Relaxed structures from a DFT study of a Si vacancy near the interface of SiO2 on the polar faces of 4H-SiC (model 4)

They can include metastable forms and reference structures, such as a clean host or a free molecule. Learned potentials proposed many of the starting structures, and made any amorphous part.

A periodic cell (C92H8O62Si117, charge -3, net moment 1 μB), relaxed in r2SCAN:
279
Lattice="11.0972 0 0 -0.4268 11.089 0 -0.2095 -0.4619 25.8273" pbc="T T T"
C 10.211 9.223 0.549
C 1.641 0.41 0.698
C 9.742 1.138 0.704
C 6.715 1.921 0.704
C 0.764 3.338 0.721
C 8.884 4.133 0.658
C -0.038 6.287 0.739
C 2.177 8.556 0.741
C 7.175 9.971 0.681
C 4.173 10.665 0.742
C 3.771 2.576 0.845
C 5.924 4.722 0.832
C 2.95 5.536 0.792
C 8.032 7.044 0.766
C 5.068 7.745 0.838
Si 6.313 0.147 1.275
Si 8.462 2.375 1.319
Si 1.67 6.796 1.316
Si 8.928 10.461 1.256
Si 3.335 0.84 1.402
Si 0.352 1.606 1.359
Si 2.482 3.821 1.376
Si 10.599 4.595 1.367
Si 7.632 5.33 1.398
Si 4.645 6.015 1.384
Si 9.761 7.52 1.354
Si 6.776 8.243 1.396
Si 0.812 9.752 1.359
Si 5.444 3.063 1.538
Si 3.821 8.969 1.534
C 9.717 7.389 3.145
C 0.95 9.779 3.14
C 8.775 10.591 3.101
C 6.337 0.129 3.209
C 0.376 1.599 3.241
C 8.478 2.364 3.227
C 1.661 6.796 3.223
C 3.366 0.877 3.285
C 2.496 3.82 3.271
C 10.621 4.549 3.253
C 7.604 5.292 3.281
C 4.654 6.019 3.281
C 6.779 8.251 3.274
C 5.481 3.065 3.367
C 3.823 8.975 3.364
Si 1.632 0.309 3.848
Si 9.772 1.087 3.847
Si -0.09 6.351 3.83
Si 6.788 1.832 3.887
Si 3.765 2.579 3.917
Si 0.784 3.318 3.872
Si 8.91 4.082 3.872
Si 5.928 4.802 3.918
Si 2.92 5.56 3.866
Si 8.118 7.05 3.858
Si 5.097 7.749 3.917
Si 2.024 8.538 3.862
Si 7.221 9.97 3.853
Si 4.214 10.726 3.894
C 1.647 0.369 5.763
C 9.758 1.108 5.754
C 6.784 1.841 5.786
C 3.777 2.586 5.8
C 0.79 3.325 5.767
C 8.909 4.066 5.774
C 5.925 4.805 5.801
C 2.929 5.551 5.764
C -0.058 6.294 5.75
C 8.058 7.027 5.772
C 5.078 7.757 5.8
C 2.069 8.508 5.771
C 7.202 9.986 5.76
C 4.221 10.727 5.788
C 10.179 9.253 5.951
Si 8.067 0.605 6.397
Si 5.072 1.353 6.408
Si 2.062 2.086 6.388
Si 10.182 2.824 6.389
Si 7.211 3.57 6.404
Si 4.209 4.317 6.391
Si 1.209 5.063 6.367
Si 9.34 5.805 6.378
Si 6.364 6.535 6.404
Si 3.348 7.284 6.383
Si 0.332 8.048 6.367
Si 8.521 8.764 6.373
Si 5.507 9.494 6.4
Si 2.494 10.229 6.384
Si 10.603 10.928 6.371
C -0.051 -0.076 8.313
C 8.058 0.614 8.317
C 5.075 1.353 8.318
C 2.076 2.111 8.293
C 10.183 2.835 8.313
C 7.209 3.57 8.319
C 4.217 4.309 8.284
C 1.224 5.049 8.272
C 9.331 5.793 8.294
C 6.336 6.526 8.307
C 3.362 7.27 8.29
C 0.386 7.995 8.311
C 8.442 8.746 8.315
C 5.493 9.495 8.318
C 2.505 10.236 8.299
Si 10.18 9.259 8.835
Si 1.649 0.391 8.898
Si 9.763 1.106 8.94
Si 6.784 1.845 8.937
Si 3.786 2.589 8.893
Si 0.794 3.34 8.909
Si 8.92 4.074 8.929
Si 5.918 4.8 8.908
Si 2.932 5.537 8.877
Si -0.05 6.283 8.888
Si 8.04 7.029 8.898
Si 5.061 7.768 8.913
Si 2.078 8.5 8.896
Si 7.206 9.978 8.939
Si 4.208 10.715 8.933
C 1.667 0.402 10.786
C 3.792 2.584 10.78
C 0.792 3.347 10.827
C 5.911 4.793 10.809
C 2.938 5.522 10.761
C -0.053 6.273 10.78
C 8.037 7.016 10.785
C 5.059 7.773 10.829
C 2.087 8.505 10.793
C 10.186 9.264 10.773
C 9.745 1.104 10.868
C 6.78 1.852 10.853
C 8.921 4.071 10.855
C 7.206 9.992 10.862
C 4.215 10.714 10.861
Si 9.763 7.526 11.331
Si 3.367 0.887 11.439
Si 0.368 1.613 11.418
Si 5.47 3.067 11.445
Si 2.523 3.796 11.415
Si 7.614 5.296 11.424
Si 4.626 6.036 11.397
Si 1.665 6.759 11.358
Si 6.778 8.26 11.435
Si 0.806 9.762 11.36
Si 6.353 0.128 11.486
Si 8.484 2.352 11.495
Si 10.626 4.59 11.494
Si 3.762 8.985 11.484
Si 8.919 10.452 11.507
C 1.702 6.705 13.211
C 9.757 7.519 13.162
C 0.85 9.81 13.217
C 0.353 1.621 13.289
C 2.636 3.678 13.328
C 7.574 5.282 13.319
C 4.607 6.038 13.281
C 6.783 8.252 13.341
C 6.349 0.131 13.399
C 3.404 1.04 13.367
C 8.466 2.367 13.433
C 5.316 3.022 13.375
C 10.654 4.614 13.524
C 3.742 8.986 13.479
C 8.923 10.423 13.57
C 3.78 2.586 13.799
Si 8.106 7.024 13.83
Si 1.671 0.427 13.876
Si 5.819 4.782 13.901
Si 2.937 5.472 13.876
Si 0.007 6.486 13.946
Si 5.092 7.717 13.939
Si 1.907 8.436 13.94
Si 9.781 1.117 14.013
Si 6.733 1.869 14.012
Si 0.865 3.295 13.971
Si 8.868 4.119 14.033
Si 10.353 9.114 13.953
Si 4.189 10.769 13.981
Si 7.14 9.947 14.072
H 3.762 2.603 14.893
C 0.387 8.021 15.17
O 1.502 0.455 15.535
O 5.651 4.897 15.54
O 2.821 5.441 15.518
O 8.428 6.986 15.454
O 0.897 3.035 15.626
O 5.363 7.505 15.565
O 4.237 10.699 15.633
O 10.057 1.229 15.656
O 6.918 1.925 15.651
O 8.607 4.351 15.67
O 6.753 9.87 15.711
Si 0.475 1.552 16.181
H 0.39 8.078 16.252
Si 8.45 5.749 16.502
Si 5.602 6.205 16.514
Si 5.434 10.223 16.621
Si 2.89 5.502 17.121
Si 6.714 1.853 17.242
O 7.035 6.021 17.313
O 9.769 5.748 17.431
O 1.434 6.103 17.538
O 4.299 6.266 17.49
O 6.239 0.363 17.597
O 5.511 2.869 17.589
O 0.576 1.477 17.775
O 4.84 9.203 17.76
O 3.18 4.113 17.907
O 8.012 2.036 18.212
Si -0.029 6.218 18.25
O -0.354 7.777 18.578
Si 4.457 3.442 18.664
O 10.501 10.394 19.135
Si 0.241 0.886 19.235
Si 4.581 9.623 19.319
O 3.946 -0.254 19.492
O 3.739 2.289 19.488
O 0.052 5.257 19.57
Si -0.016 8.964 19.626
O 5.383 4.327 19.679
O 1.588 9.019 19.745
O 10.109 1.783 19.815
Si 8.487 1.976 19.779
O 5.982 9.973 19.982
O 1.586 0.942 20.136
Si 3.207 0.981 20.222
O 2.257 6.484 20.216
O 4.029 8.37 20.187
O 7.91 3.384 20.38
Si 2.528 8.033 20.627
O 7.933 0.764 20.713
Si 1.098 5.478 20.776
Si 6.432 3.902 20.863
O 8.278 9.296 20.93
O -0.511 8.506 21.092
Si 7.067 10.338 21.085
O 1.828 4.175 21.404
O 5.791 2.61 21.582
O 8.584 6.771 21.722
O 3.647 1.106 21.779
Si 9.165 8.281 21.822
O 6.553 5.164 21.853
O 0.418 6.21 22.039
O 2.151 8.232 22.196
Si 4.579 2.181 22.55
O 6.538 10.07 22.585
Si 7.501 6.119 22.756
Si 2.444 4.391 22.92
O 3.793 3.537 22.953
Si 1.403 7.061 23.065
O 2.627 5.975 23.292
O 6.623 7.389 23.34
O 9.184 8.598 23.408
Si 6.222 8.95 23.738
O 5.223 1.558 23.892
O 8.247 5.173 23.867
O 4.616 9.049 23.913
O 2.961 -0.346 24.137
O 1.015 1.46 24.092
O 7.652 2.568 24.053
O 10.121 3.258 24.095
O 1.453 3.952 24.076
O -0.022 10.087 24.054
O 0.309 7.5 24.155
Si 8.659 3.739 24.61
Si 10.366 8.72 24.554
Si 1.468 0.024 24.695
Si 0.473 2.855 24.717
Si 6.283 2.29 24.897
Si 3.454 9.623 24.887
O 7.006 9.464 25.042
O 5.746 3.848 25.228
O 2.466 8.3 25.16
H 9.554 0.715 25.433
H 2.786 5.08 25.53
H -0.23 5.786 25.474
H 7.742 6.588 25.507
H 3.623 2.128 25.579
H 4.796 7.278 25.574

A periodic cell (C92H8O62Si117, charge -3, net moment 1 μB), relaxed in r2SCAN:
279
Lattice="11.0972 0 0 -0.4268 11.089 0 -0.2095 -0.4619 25.8273" pbc="T T T"
C 10.211 9.232 0.544
C 1.641 0.404 0.695
C 9.743 1.137 0.694
C 6.715 1.918 0.702
C 0.766 3.334 0.716
C 8.885 4.13 0.653
C -0.037 6.285 0.744
C 2.182 8.55 0.736
C 7.178 9.969 0.677
C 4.173 10.661 0.738
C 3.773 2.572 0.842
C 5.925 4.72 0.827
C 2.953 5.531 0.788
C 8.041 7.043 0.773
C 5.074 7.742 0.836
Si 6.316 0.143 1.282
Si 8.463 2.366 1.322
Si 1.68 6.793 1.313
Si 9.775 7.547 1.303
Si 8.906 10.478 1.304
Si 3.334 0.834 1.399
Si 0.345 1.599 1.353
Si 2.484 3.816 1.372
Si 10.6 4.586 1.354
Si 7.633 5.324 1.388
Si 4.649 6.014 1.379
Si 6.779 8.251 1.396
Si 0.817 9.745 1.355
Si 5.447 3.059 1.535
Si 3.826 8.968 1.531
C 9.731 7.362 3.145
C 0.959 9.753 3.135
C 8.779 10.568 3.097
C 6.31 0.133 3.212
C 0.36 1.593 3.233
C 8.473 2.381 3.226
C 10.615 4.558 3.245
C 1.677 6.789 3.223
C 3.349 0.872 3.281
C 2.493 3.816 3.266
C 7.621 5.312 3.275
C 4.661 6.02 3.277
C 6.781 8.264 3.272
C 5.481 3.072 3.364
C 3.831 8.972 3.361
Si 1.617 0.298 3.839
Si 9.741 1.042 3.813
Si 7.246 10.006 3.823
Si 6.786 1.829 3.879
Si 3.763 2.573 3.912
Si 0.781 3.306 3.865
Si 8.906 4.078 3.871
Si 5.933 4.806 3.913
Si 2.932 5.55 3.865
Si -0.038 6.32 3.855
Si 8.078 7.063 3.881
Si 5.103 7.754 3.915
Si 2.043 8.535 3.86
Si 4.207 10.729 3.891
C 9.753 1.097 5.742
C 1.643 0.358 5.756
C 6.783 1.838 5.782
C 3.777 2.579 5.794
C 0.789 3.317 5.76
C 8.911 4.062 5.771
C 5.929 4.802 5.796
C 2.934 5.543 5.761
C -0.049 6.285 5.754
C 8.059 7.024 5.776
C 5.081 7.753 5.798
C 2.075 8.5 5.769
C 7.202 9.986 5.752
C 4.217 10.722 5.786
C 10.184 9.228 5.941
Si 8.067 0.599 6.389
Si 5.072 1.347 6.403
Si 2.061 2.075 6.38
Si 10.181 2.808 6.379
Si 7.212 3.563 6.4
Si 4.212 4.308 6.387
Si 1.217 5.049 6.368
Si 9.342 5.796 6.378
Si 6.361 6.531 6.406
Si 3.353 7.278 6.381
Si 0.341 8.04 6.372
Si 8.518 8.767 6.369
Si 5.511 9.493 6.392
Si 2.494 10.223 6.38
Si 10.596 10.917 6.354
C -0.053 -0.089 8.302
C 8.057 0.609 8.313
C 5.076 1.347 8.314
C 2.076 2.102 8.286
C 10.184 2.826 8.306
C 7.211 3.564 8.315
C 4.22 4.302 8.28
C 1.227 5.04 8.27
C 9.334 5.787 8.29
C 6.338 6.52 8.305
C 3.365 7.262 8.287
C 0.39 7.986 8.312
C 8.443 8.741 8.311
C 5.494 9.489 8.313
C 2.506 10.228 8.295
Si 10.181 9.251 8.833
Si 1.648 0.382 8.89
Si 9.762 1.097 8.932
Si 6.785 1.838 8.932
Si 3.787 2.58 8.888
Si 0.794 3.33 8.904
Si 8.922 4.065 8.924
Si 5.92 4.793 8.905
Si 2.936 5.53 8.874
Si -0.046 6.274 8.886
Si 8.042 7.024 8.895
Si 5.063 7.764 8.91
Si 2.081 8.493 8.894
Si 7.206 9.973 8.934
Si 4.209 10.708 8.928
C 1.667 0.394 10.779
C 6.78 1.845 10.849
C 3.793 2.576 10.775
C 0.793 3.339 10.822
C 8.922 4.063 10.85
C 5.912 4.786 10.805
C 2.94 5.515 10.757
C -0.051 6.265 10.777
C 8.039 7.009 10.781
C 5.06 7.766 10.825
C 2.089 8.498 10.79
C 10.187 9.256 10.769
C 9.746 1.096 10.862
C 7.207 9.985 10.858
C 4.215 10.707 10.857
Si 9.765 7.519 11.328
Si 3.367 0.88 11.433
Si 0.368 1.605 11.413
Si 5.471 3.06 11.441
Si 2.524 3.788 11.41
Si 7.615 5.288 11.419
Si 4.628 6.029 11.394
Si 1.667 6.752 11.354
Si 6.78 8.254 11.431
Si 0.807 9.755 11.355
Si 6.354 0.121 11.482
Si 8.486 2.345 11.49
Si 10.627 4.582 11.49
Si 3.764 8.979 11.48
Si 8.92 10.445 11.502
C 1.704 6.698 13.208
C 9.758 7.512 13.158
C 0.851 9.803 13.213
C 0.355 1.614 13.284
C 2.637 3.671 13.324
C 7.575 5.275 13.315
C 4.608 6.031 13.277
C 6.784 8.245 13.337
C 6.351 0.124 13.395
C 3.405 1.033 13.362
C 8.467 2.36 13.428
C 5.317 3.014 13.37
C 10.655 4.606 13.519
C 3.743 8.979 13.475
C 8.924 10.416 13.566
C 3.78 2.579 13.795
Si 8.107 7.017 13.826
Si 1.672 0.42 13.871
Si 5.82 4.775 13.897
Si 2.938 5.464 13.872
Si 0.009 6.479 13.943
Si 5.094 7.71 13.935
Si 1.909 8.429 13.936
Si 10.354 9.107 13.949
Si 9.783 1.11 14.009
Si 6.734 1.862 14.007
Si 0.866 3.288 13.966
Si 8.87 4.112 14.029
Si 4.19 10.762 13.976
Si 7.141 9.94 14.068
H 3.763 2.595 14.888
C 0.389 8.014 15.166
O 8.429 6.979 15.45
O 1.503 0.448 15.53
O 5.652 4.89 15.536
O 2.822 5.434 15.513
O 6.919 1.92 15.647
O 0.898 3.027 15.621
O 5.365 7.498 15.561
O 4.238 10.692 15.628
O 10.058 1.222 15.652
O 8.609 4.344 15.665
O 6.754 9.863 15.706
Si 0.477 1.545 16.177
H 0.391 8.072 16.248
Si 8.452 5.742 16.497
Si 5.604 6.198 16.51
Si 5.435 10.217 16.616
Si 2.891 5.495 17.117
Si 6.714 1.847 17.238
O 7.036 6.013 17.308
O 9.77 5.742 17.427
O 1.435 6.097 17.533
O 4.3 6.259 17.485
O 6.239 0.356 17.591
O 5.51 2.861 17.585
O 0.58 1.469 17.77
O 4.841 9.197 17.755
O 3.181 4.107 17.904
O 8.011 2.03 18.209
Si -0.028 6.213 18.245
O -0.352 7.773 18.572
Si 4.457 3.436 18.66
O 10.501 10.389 19.131
Si 0.242 0.881 19.23
Si 4.58 9.62 19.313
O 3.944 -0.258 19.484
O 3.738 2.285 19.487
O 0.053 5.253 19.567
Si -0.016 8.959 19.621
O 5.384 4.32 19.675
O 1.588 9.015 19.741
O 10.111 1.779 19.808
Si 8.488 1.969 19.775
O 5.98 9.973 19.977
O 1.586 0.937 20.133
Si 3.207 0.975 20.218
O 2.258 6.48 20.211
O 4.029 8.366 20.183
O 7.91 3.376 20.377
Si 2.528 8.029 20.623
O 7.94 0.756 20.709
Si 1.099 5.474 20.772
Si 6.432 3.895 20.859
O 8.275 9.285 20.924
O -0.512 8.5 21.087
Si 7.068 10.332 21.081
O 1.828 4.17 21.4
O 5.789 2.604 21.578
O 8.586 6.762 21.719
O 3.648 1.098 21.775
Si 9.165 8.273 21.817
O 6.554 5.155 21.851
O 0.419 6.206 22.036
O 2.152 8.228 22.192
Si 4.578 2.174 22.547
O 6.538 10.063 22.58
Si 7.501 6.112 22.752
Si 2.442 4.387 22.916
O 3.789 3.528 22.952
Si 1.404 7.057 23.061
O 2.629 5.971 23.288
O 6.622 7.381 23.335
O 9.185 8.591 23.403
Si 6.221 8.944 23.734
O 5.222 1.553 23.89
O 8.247 5.17 23.867
O 4.614 9.043 23.905
O 7.651 2.563 24.047
O 2.959 -0.356 24.133
O 1.023 1.458 24.089
O 10.121 3.251 24.091
O 1.448 3.953 24.072
O -0.026 10.087 24.05
O 0.31 7.498 24.151
Si 10.365 8.719 24.549
Si 8.659 3.732 24.604
Si 1.469 0.019 24.692
Si 0.474 2.85 24.712
Si 6.285 2.283 24.895
Si 3.455 9.617 24.883
O 7.003 9.449 25.038
O 5.75 3.845 25.224
O 2.472 8.288 25.156
H 9.552 0.71 25.423
H 2.789 5.076 25.527
H -0.228 5.788 25.478
H 7.761 6.587 25.513
H 3.625 2.122 25.577
H 4.804 7.279 25.571

A periodic cell (C92H8O62Si117, charge -2), relaxed in r2SCAN:
279
Lattice="11.0972 0 0 -0.4268 11.089 0 -0.2095 -0.4619 25.8273" pbc="T T T"
C 10.208 9.233 0.553
C 1.636 0.42 0.702
C 9.741 1.154 0.689
C 6.71 1.933 0.698
C 0.758 3.354 0.719
C 8.879 4.145 0.653
C 7.168 9.979 0.665
C 4.17 10.679 0.742
C 3.765 2.592 0.84
C 5.915 4.733 0.824
C 2.938 5.554 0.794
C -0.051 6.305 0.761
C 8.028 7.055 0.776
C 5.058 7.756 0.837
C 2.17 8.577 0.761
Si 6.313 0.16 1.268
Si 8.457 2.385 1.31
Si 1.664 6.812 1.325
Si 9.749 7.549 1.343
Si 0.792 9.774 1.348
Si 8.907 10.488 1.255
Si 3.336 0.855 1.391
Si 0.345 1.624 1.351
Si 2.475 3.836 1.371
Si 10.59 4.603 1.36
Si 7.623 5.333 1.388
Si 4.637 6.026 1.379
Si 6.765 8.257 1.389
Si 5.442 3.072 1.531
Si 3.821 8.986 1.532
C 8.791 10.58 3.077
C 6.335 0.136 3.203
C 0.369 1.619 3.236
C 8.476 2.372 3.219
C 1.655 6.809 3.236
C 9.7 7.394 3.173
C 0.946 9.802 3.162
C 3.365 0.88 3.278
C 2.491 3.831 3.268
C 10.608 4.573 3.25
C 7.607 5.298 3.275
C 4.649 6.028 3.279
C 6.765 8.261 3.27
C 5.48 3.072 3.361
C 3.808 8.992 3.363
Si 9.763 1.073 3.826
Si 7.24 9.984 3.834
Si 1.634 0.352 3.865
Si 6.788 1.836 3.883
Si 3.763 2.59 3.918
Si 0.782 3.335 3.874
Si 8.905 4.083 3.876
Si 5.922 4.808 3.918
Si 2.921 5.564 3.874
Si -0.072 6.35 3.866
Si 8.076 7.049 3.88
Si 5.086 7.756 3.919
Si 2.03 8.533 3.894
Si 4.219 10.737 3.898
C 9.763 1.097 5.74
C 7.216 9.984 5.748
C 1.655 0.372 5.766
C 6.789 1.84 5.78
C 3.781 2.587 5.797
C 0.793 3.325 5.765
C 8.912 4.062 5.772
C 5.928 4.805 5.798
C 2.933 5.55 5.767
C -0.051 6.287 5.764
C 8.056 7.02 5.777
C 5.08 7.758 5.799
C 2.078 8.506 5.784
C 4.228 10.728 5.787
C 10.206 9.225 5.932
Si 8.073 0.603 6.393
Si 5.078 1.355 6.41
Si 2.068 2.091 6.395
Si 10.186 2.816 6.388
Si 7.213 3.567 6.407
Si 4.213 4.315 6.395
Si 1.218 5.055 6.379
Si 9.341 5.794 6.388
Si 6.36 6.531 6.412
Si 3.359 7.279 6.395
Si 0.355 8.027 6.395
Si 8.521 8.755 6.369
Si 5.517 9.494 6.399
Si 2.507 10.231 6.393
Si 10.613 10.929 6.363
C -0.048 -0.095 8.3
C 8.062 0.611 8.31
C 5.08 1.351 8.316
C 2.08 2.107 8.292
C 10.188 2.826 8.308
C 7.213 3.567 8.316
C 4.222 4.306 8.284
C 1.23 5.045 8.276
C 9.336 5.787 8.294
C 6.342 6.524 8.307
C 3.369 7.267 8.293
C 0.391 7.992 8.321
C 8.461 8.745 8.305
C 5.504 9.492 8.314
C 2.514 10.232 8.299
Si 1.656 0.385 8.898
Si 9.766 1.098 8.938
Si 6.789 1.842 8.939
Si 3.792 2.585 8.898
Si 0.797 3.335 8.915
Si 8.924 4.066 8.933
Si 5.922 4.796 8.913
Si 2.939 5.533 8.885
Si -0.045 6.274 8.897
Si 8.047 7.024 8.9
Si 5.068 7.767 8.92
Si 2.088 8.498 8.905
Si 10.188 9.252 8.864
Si 7.215 9.977 8.938
Si 4.217 10.713 8.937
C 1.67 0.396 10.781
C 6.785 1.847 10.85
C 3.797 2.579 10.779
C 0.796 3.342 10.826
C 5.916 4.789 10.807
C 2.943 5.518 10.762
C -0.047 6.268 10.782
C 8.042 7.014 10.781
C 5.064 7.769 10.828
C 2.092 8.501 10.794
C 10.191 9.259 10.78
C 9.751 1.097 10.862
C 8.926 4.066 10.852
C 7.213 9.986 10.856
C 4.22 10.71 10.858
Si 9.768 7.519 11.337
Si 3.372 0.883 11.44
Si 0.372 1.608 11.42
Si 5.475 3.062 11.447
Si 2.528 3.791 11.418
Si 7.618 5.291 11.424
Si 4.631 6.031 11.401
Si 1.671 6.754 11.364
Si 6.783 8.256 11.438
Si 0.813 9.758 11.366
Si 6.359 0.123 11.486
Si 8.49 2.347 11.495
Si 10.631 4.584 11.5
Si 3.768 8.981 11.489
Si 8.922 10.448 11.514
C 1.707 6.701 13.213
C 9.76 7.514 13.164
C 0.855 9.806 13.219
C 0.358 1.616 13.287
C 2.64 3.673 13.328
C 7.578 5.278 13.316
C 4.611 6.034 13.28
C 6.787 8.248 13.339
C 6.354 0.126 13.395
C 3.408 1.035 13.365
C 8.47 2.362 13.429
C 5.321 3.017 13.373
C 10.658 4.609 13.522
C 3.747 8.982 13.478
C 8.927 10.419 13.567
C 3.784 2.581 13.797
Si 8.109 7.019 13.832
Si 1.675 0.424 13.88
Si 5.823 4.777 13.903
Si 2.941 5.467 13.879
Si 0.011 6.482 13.95
Si 5.097 7.712 13.942
Si 1.912 8.431 13.944
Si 9.786 1.112 14.014
Si 6.737 1.864 14.012
Si 0.869 3.29 13.974
Si 8.872 4.114 14.033
Si 10.357 9.11 13.955
Si 4.194 10.764 13.981
Si 7.142 9.942 14.074
H 3.768 2.597 14.891
C 0.391 8.017 15.172
O 1.504 0.452 15.535
O 5.653 4.891 15.539
O 2.821 5.437 15.517
O 8.43 6.979 15.453
O 6.921 1.919 15.649
O 0.898 3.029 15.626
O 5.368 7.498 15.564
O 4.242 10.698 15.631
O 10.06 1.223 15.654
O 8.607 4.345 15.666
O 6.754 9.864 15.708
Si 0.477 1.548 16.185
H 0.394 8.074 16.253
Si 8.451 5.741 16.502
Si 5.604 6.199 16.517
Si 5.436 10.219 16.622
Si 2.89 5.497 17.123
Si 6.714 1.849 17.242
O 7.037 6.013 17.313
O 9.771 5.739 17.425
O 1.435 6.1 17.537
O 4.3 6.26 17.489
O 6.244 0.357 17.596
O 5.507 2.86 17.584
O 0.575 1.471 17.777
O 4.835 9.198 17.755
O 3.177 4.107 17.906
O 8.012 2.038 18.21
Si -0.03 6.212 18.247
O -0.358 7.769 18.579
Si 4.454 3.434 18.66
O 10.494 10.388 19.137
Si 0.237 0.88 19.237
Si 4.578 9.615 19.315
O 3.947 -0.26 19.494
O 3.737 2.284 19.49
O 0.048 5.245 19.564
Si -0.021 8.958 19.623
O 5.381 4.32 19.674
O 1.583 9.015 19.743
O 10.106 1.777 19.818
Si 8.485 1.976 19.777
O 5.984 9.957 19.973
O 1.583 0.934 20.138
Si 3.204 0.974 20.219
O 2.249 6.477 20.22
O 4.025 8.363 20.187
O 7.911 3.385 20.38
Si 2.523 8.028 20.623
O 7.921 0.767 20.709
Si 1.09 5.466 20.769
Si 6.431 3.898 20.856
O 8.28 9.309 20.944
O 10.583 8.498 21.093
Si 7.059 10.342 21.078
O 1.821 4.166 21.405
O 5.793 2.605 21.58
O 8.57 6.773 21.718
O 3.643 1.101 21.779
Si 9.16 8.279 21.818
O 6.544 5.157 21.855
O 0.403 6.194 22.036
O 2.14 8.227 22.194
Si 4.577 2.179 22.539
O 6.516 10.072 22.577
Si 7.485 6.122 22.747
O 3.796 3.536 22.95
Si 2.447 4.388 22.912
Si 1.392 7.048 23.046
O 2.621 5.973 23.29
O 6.607 7.39 23.339
O 9.185 8.582 23.413
Si 6.206 8.952 23.725
O 5.217 1.561 23.891
O 8.232 5.19 23.875
O 4.599 9.047 23.919
O 2.955 -0.329 24.141
O 0.988 1.46 24.099
O 7.65 2.577 24.051
O 10.12 3.285 24.094
O 1.467 3.947 24.083
O -0.024 10.081 24.062
O 0.317 7.489 24.16
Si 10.371 8.707 24.542
Si 8.652 3.755 24.599
Si 1.459 0.029 24.691
Si 0.467 2.867 24.71
Si 6.278 2.298 24.886
Si 3.446 9.638 24.886
O 6.993 9.462 25.032
O 5.739 3.857 25.225
O 2.444 8.331 25.187
H 9.56 0.736 25.418
H 2.766 5.101 25.531
H -0.25 5.822 25.494
H 7.762 6.6 25.515
H 3.619 2.145 25.574
H 4.783 7.294 25.572
